Relaxed structures: Al0.3125Ga0.6875P0.8125Sb0.1875/AlAs0.5P0.5 on GaP(001)

Each layer is strained to the substrate's lattice, and an alloy is one quasirandom cell.

Bulk Al0.3125Ga0.6875P0.8125Sb0.1875, strained in its (001) plane (5 Al, 11 Ga, 13 P and 3 Sb atoms), relaxed in r2SCAN+rVV10:
32
Lattice="7.6863 0 0 0 7.6863 0 0 0 11.3783" pbc="T T T"
Al 0.003 3.862 0.664
Al 0.002 7.666 0.666
Ga 3.836 7.681 0.944
Al 3.839 3.85 0.986
P 1.835 3.87 2.184
P 5.851 3.879 2.176
P 1.845 7.659 2.171
P 5.839 7.653 2.164
Ga 1.773 1.916 3.486
Al 5.925 1.918 3.465
Ga 1.893 5.771 3.608
Ga 5.791 5.773 3.612
Sb 3.845 1.921 4.973
P 7.681 1.919 4.98
P 0.001 5.767 4.987
P 3.841 5.766 4.995
Ga 0.002 3.844 6.331
Ga 0.003 7.685 6.333
Ga 3.836 3.96 6.504
Ga 3.837 7.569 6.506
P 1.854 3.865 7.783
P 5.83 3.858 7.775
P 1.854 7.663 7.783
P 5.832 7.67 7.775
Ga 1.798 1.919 9.129
Ga 5.885 1.918 9.132
Al 5.93 5.766 9.142
Ga 1.775 5.766 9.161
P 0 1.92 10.649
Sb 3.84 1.934 10.671
Sb 3.849 5.752 10.658
P 7.684 5.765 10.662

A superlattice of the two layers (33 Al, 14 As, 15 Ga, 30 P and 4 Sb atoms), relaxed in r2SCAN:
96
Lattice="7.6863 0 0 0 7.6863 0 0 0 34.1278" pbc="T T T"
Al 0.003 3.889 0.786
Al 3.842 3.887 0.788
Al 0.009 7.639 0.77
Ga 3.83 7.648 0.774
P 5.772 3.89 2.149
P 5.772 7.64 2.131
P 1.915 3.885 2.154
P 1.912 7.644 2.152
Ga 1.827 1.921 3.445
Al 5.884 1.918 3.419
Ga 1.936 5.765 3.593
Ga 5.752 5.77 3.592
P 0.001 1.92 4.895
P 0.001 5.767 4.928
Sb 3.854 1.92 4.981
P 3.844 5.766 5.011
Ga 0.005 0.004 6.277
Ga 0.004 3.839 6.277
Ga 3.84 3.959 6.503
Ga 3.84 7.571 6.504
P 5.844 3.857 7.748
P 5.846 7.671 7.745
P 1.844 3.864 7.755
P 1.844 7.665 7.753
Ga 1.796 1.918 9.104
Ga 5.89 1.918 9.105
Ga 1.77 5.768 9.133
Al 5.932 5.766 9.112
P 0 1.919 10.621
Sb 3.842 1.932 10.644
Sb 3.849 5.753 10.634
P 7.681 5.767 10.633
Al 0.003 3.861 12.004
Al 7.684 7.668 12.012
Al 3.839 3.847 12.341
Ga 3.842 7.683 12.306
P 1.824 3.864 13.526
P 5.862 3.87 13.52
P 1.835 7.664 13.516
P 5.852 7.659 13.526
Ga 1.759 1.915 14.843
Al 5.942 1.926 14.836
Ga 1.873 5.77 14.938
Ga 5.81 5.761 14.954
Sb 3.843 1.929 16.303
P 3.833 5.756 16.288
P 0 1.929 16.387
P 0.006 5.76 16.37
Al 0.001 7.675 17.732
Al 0.035 3.858 17.762
Al 3.798 3.987 17.834
Al 3.838 7.54 17.803
P 1.901 3.883 19.215
As 5.776 3.878 19.226
As 1.903 7.653 19.235
As 5.778 7.651 19.232
Al 1.928 1.975 20.601
Al 5.754 1.924 20.653
Al 1.926 5.716 20.689
Al 5.751 5.762 20.739
As 0.015 1.938 22.094
As 3.824 1.937 22.103
P 3.823 5.748 22.096
As 0.012 5.749 22.161
Al 3.839 3.891 23.548
Al 3.794 7.638 23.501
Al 0.047 0.015 23.566
Al -0.001 3.828 23.613
P 1.939 3.853 24.952
P 5.743 3.855 24.951
P 1.941 7.675 24.954
As 5.744 7.676 24.951
Al 1.968 1.923 26.305
Al 1.924 5.761 26.345
Al 5.714 1.969 26.35
Al 5.762 5.719 26.391
As 0.014 1.938 27.746
P 3.826 1.938 27.742
P 0.015 5.746 27.742
P 3.827 5.748 27.743
Al 3.841 0.003 29.086
Al 3.794 3.841 29.139
Al 0.002 7.638 29.138
Al 0.05 3.89 29.192
P 1.943 3.853 30.594
As 5.745 3.852 30.579
As 1.941 7.677 30.578
As 5.745 7.675 30.575
Al 5.768 1.92 32.03
Al 1.921 1.958 31.995
Al 1.989 5.729 32.018
Al 5.698 5.764 32.055
As 0.011 5.758 33.403
As 0.011 1.927 33.489
As 3.835 1.933 33.481
P 3.833 5.758 33.487
